Relaxed structures from a DFT study of gaseous RhH(PF3)3; name: hydridotris(trifluorophosphine)rhodium

They can include metastable forms and fragments. An ion may have rearranged or come apart. Learned potentials proposed many of the starting structures.

The neutral form of RhH(PF3)3 (9 F, 1 H, 3 P and 1 Rh atoms, singlet), relaxed in ωB97X-D3(BJ):
14
pbc="F F F"
Rh 0.159 -0.178 0.278
H 0.561 -1.365 1.299
F -2.093 -0.989 2.408
P -1.186 0.195 1.969
F -0.538 0.542 3.341
F -2.278 1.311 1.947
F 1.154 -2.848 -1.191
P 1.523 -1.354 -0.969
F 1.828 -0.982 -2.457
F 2.99 -1.525 -0.476
F -0.835 0.966 -2.591
P -0.396 1.394 -1.155
F -1.57 2.379 -0.851
F 0.682 2.454 -1.553

The cation of RhH(PF3)3 (9 F, 1 H, 3 P and 1 Rh atoms, charge +1, doublet), relaxed in ωB97X-D3(BJ):
14
pbc="F F F"
Rh 0.076 -0.302 0.267
H 0.412 -1.515 1.228
F -2.29 -0.879 2.381
P -1.252 0.2 2.05
F -0.5 0.371 3.376
F -2.124 1.467 2.029
F 1.186 -2.875 -1.344
P 1.572 -1.426 -1.029
F 1.913 -0.89 -2.432
F 2.968 -1.57 -0.411
F -1.072 1.071 -2.517
P -0.395 1.472 -1.193
F -1.318 2.607 -0.715
F 0.825 2.268 -1.691

The anion of RhH(PF3)3 (9 F, 1 H, 3 P and 1 Rh atoms, charge -1, doublet), relaxed in ωB97X-D3(BJ):
14
pbc="F F F"
Rh 0.154 -0.012 -0.096
H -1.203 0.136 0.733
F -0.19 3.193 0.428
P 0.766 1.935 0.62
F 0.992 2.191 2.176
F 2.093 2.702 0.164
F 0.58 -1.73 2.645
P 0.626 -1.781 1.054
F -0.281 -3.086 0.948
F 2.012 -2.575 0.984
F -2.163 -1.292 -2.002
P -1.017 -0.192 -1.906
F -0.417 -0.492 -3.357
F -1.953 1.002 -2.392
